Relaxed point defects in Pb8Zr5Ti3O24 (Pm)

Each is one defect in a periodic cell, named by the atoms that it adds and removes. Nearby atoms may have rearranged, and its site needn't be the most stable one. Unless it was free, the lattice is the bulk crystal's, which may come from another functional.

One interstitial N atom (NO48Pb16Ti6Zr10, charge -2, atomic moments summing to 0.8 μB), loosely relaxed in HSE06:
81
Lattice="8.1863 -8.0968 -0.0082 -8.1863 -8.0968 0.0082 -8.0481 0 -8.4191" pbc="T T T"
Pb -8.054 -14.233 -8.327
Pb -4.037 -10.308 -8.292
Pb -12.156 -10.166 -8.262
Pb -8.08 -10.167 -8.287
Pb -12.049 -6.04 -8.281
Pb -8.098 -2.094 -8.299
Pb -7.848 -6.06 -8.247
Pb -3.988 -5.994 -8.25
O -9.94 -6.057 -6.855
O -1.766 -6.06 -6.914
O -3.793 -8.117 -6.789
O -3.825 -12.053 -6.674
O -5.818 -10.192 -6.7
O -11.967 -8.189 -6.734
O -5.711 -5.992 -6.675
O -3.826 -3.998 -6.733
O -5.809 -2.09 -6.693
O -7.794 -12.213 -6.605
O -7.847 -7.988 -6.578
O 0.315 -7.955 -6.612
O -7.77 -4.101 -6.598
O -5.749 -14.085 -6.543
O -9.763 -10.135 -6.499
O -1.556 -10.113 -6.505
Zr -9.955 -12.163 -6.36
Zr -14.047 -8.086 -6.386
Zr -9.936 -8.083 -6.377
Zr -5.842 -8.127 -6.354
Zr -1.785 -8.087 -6.384
Zr -9.971 -4.058 -6.353
Ti -5.917 -12.182 -6.303
Ti -5.9 -4.023 -6.312
O -5.785 -3.971 -4.555
O -5.817 -12.139 -4.539
O -1.679 -12.367 -4.389
O -5.729 -8.16 -4.397
O 2.442 -8.028 -4.431
O -9.904 -7.837 -4.384
O -1.866 -7.79 -4.394
O -1.838 -4.347 -4.388
Pb -3.924 -6.068 -4.101
Pb -4.168 -14.222 -4.017
Pb 0.375 -6.126 -4.021
Pb -4.046 -2.07 -3.959
Pb 0.293 -10.162 -3.935
Pb -7.869 -10.103 -3.916
Pb -4.05 -10.071 -3.931
Pb -8.036 -6.116 -3.947
O -1.71 -10.099 -2.589
O 0.385 -8.24 -2.551
O -1.76 -2.043 -2.586
O 0.4 -12.048 -2.458
O -7.796 -8.168 -2.469
O 2.262 -6.027 -2.477
O 0.365 -3.863 -2.489
O -3.909 -12.153 -2.391
O -5.883 -10.167 -2.449
O 2.333 -10.053 -2.444
O 4.282 -8.014 -2.38
O -5.831 -6.066 -2.38
O -3.993 -3.78 -2.428
O -3.969 -8.405 -2.316
O -1.498 -14.161 -2.197
Zr -1.865 -12.111 -2.221
Zr -10.053 -8.135 -2.2
Zr -1.844 -7.957 -2.176
Zr -1.842 -4.197 -2.204
Ti -5.97 -12.121 -2.119
Ti 2.227 -8.154 -2.138
Ti -5.88 -8.086 -2.115
O -0.806 -6.069 -2.098
Ti -5.898 -4.122 -2.114
N -2.892 -6.071 -2.043
O 2.345 -12.141 -0.363
O 2.205 -8.044 -0.356
O 2.265 -4.071 -0.371
O -5.928 -8.076 -0.324
O -1.716 -11.949 -0.216
O -1.672 -8.284 -0.208
O 6.56 -8.24 -0.233
O -1.737 -3.848 -0.204

One interstitial N atom (NO48Pb16Ti6Zr10, charge -3), loosely relaxed in HSE06:
81
Lattice="8.1863 -8.0968 -0.0082 -8.1863 -8.0968 0.0082 -8.0481 0 -8.4191" pbc="T T T"
Pb -8.116 -14.197 -8.325
Pb -7.985 -10.353 -8.27
Pb -3.965 -10.233 -8.29
Pb -12.114 -6.113 -8.278
Pb -12.196 -10.194 -8.195
Pb -4.024 -6.018 -8.185
O -9.913 -10.181 -6.805
O -5.815 -14.103 -6.668
O -3.853 -12.166 -6.685
O -5.798 -10.248 -6.701
O -1.723 -10.159 -6.742
O -12.003 -8.199 -6.69
O -7.908 -8.218 -6.665
O -3.827 -8.087 -6.725
O -1.698 -6.087 -6.687
O -3.821 -4.079 -6.749
O -7.788 -12.134 -6.629
O 0.273 -8.101 -6.627
O -9.881 -6.102 -6.598
O -5.775 -6.035 -6.59
O -5.765 -2.124 -6.63
Zr -5.925 -8.163 -6.437
Zr -14.115 -8.095 -6.43
Zr -9.965 -8.148 -6.359
Zr -1.806 -8.132 -6.353
O -7.791 -4.05 -6.433
Zr -9.989 -12.176 -6.33
Ti -5.869 -12.198 -6.332
Zr -9.998 -4.082 -6.309
Ti -5.96 -4.066 -6.298
O -5.752 -12.203 -4.57
O 2.402 -7.984 -4.451
O -5.667 -4.035 -4.508
O -1.827 -12.098 -4.354
O -10.023 -8.33 -4.368
O -5.796 -8.307 -4.446
O -1.832 -8.095 -4.372
O -1.872 -4.019 -4.347
Pb -4.197 -6.313 -4.072
Pb -4.145 -1.846 -4.142
Pb -4.198 -14.21 -3.978
Pb -4.206 -10.128 -3.962
Pb 0.278 -10.255 -3.895
Pb 0.281 -6.088 -3.883
Pb -7.846 -5.984 -3.894
Pb -7.91 -10.171 -3.836
O 0.379 -12.139 -2.546
O 2.135 -10.009 -2.519
O -7.856 -8.232 -2.451
N -6.029 -6.16 -2.491
O 0.4 -4.104 -2.45
O -1.564 -14.217 -2.376
O -5.876 -10.278 -2.401
O -3.947 -8.2 -2.402
O 4.25 -8.083 -2.406
O 0.338 -8.049 -2.443
O 2.298 -6.07 -2.427
O -3.919 -12.228 -2.312
O -1.595 -10.137 -2.276
O -1.419 -6.092 -2.323
Zr -1.871 -12.18 -2.214
Zr -10.068 -8.144 -2.217
Zr -1.889 -8.116 -2.213
Ti -5.575 -4.134 -2.161
Zr -2.082 -4.089 -2.233
O -3.889 -2.99 -2.229
O -1.438 -2.077 -2.188
Ti 2.189 -8.168 -2.118
Ti -6.001 -7.979 -2.11
O -3.828 -5.24 -2.101
Ti -5.969 -12.179 -2.003
O 2.404 -12.125 -0.428
O 2.26 -8.156 -0.324
O -5.921 -8.075 -0.28
O -1.634 -12.24 -0.206
O 6.493 -8.109 -0.228
O -1.814 -7.939 -0.215
O -1.698 -4.138 -0.187
O 2.233 -4.105 -0.247
Pb -0.189 -6.092 -0.015
Pb -0.153 -2.068 -0.005
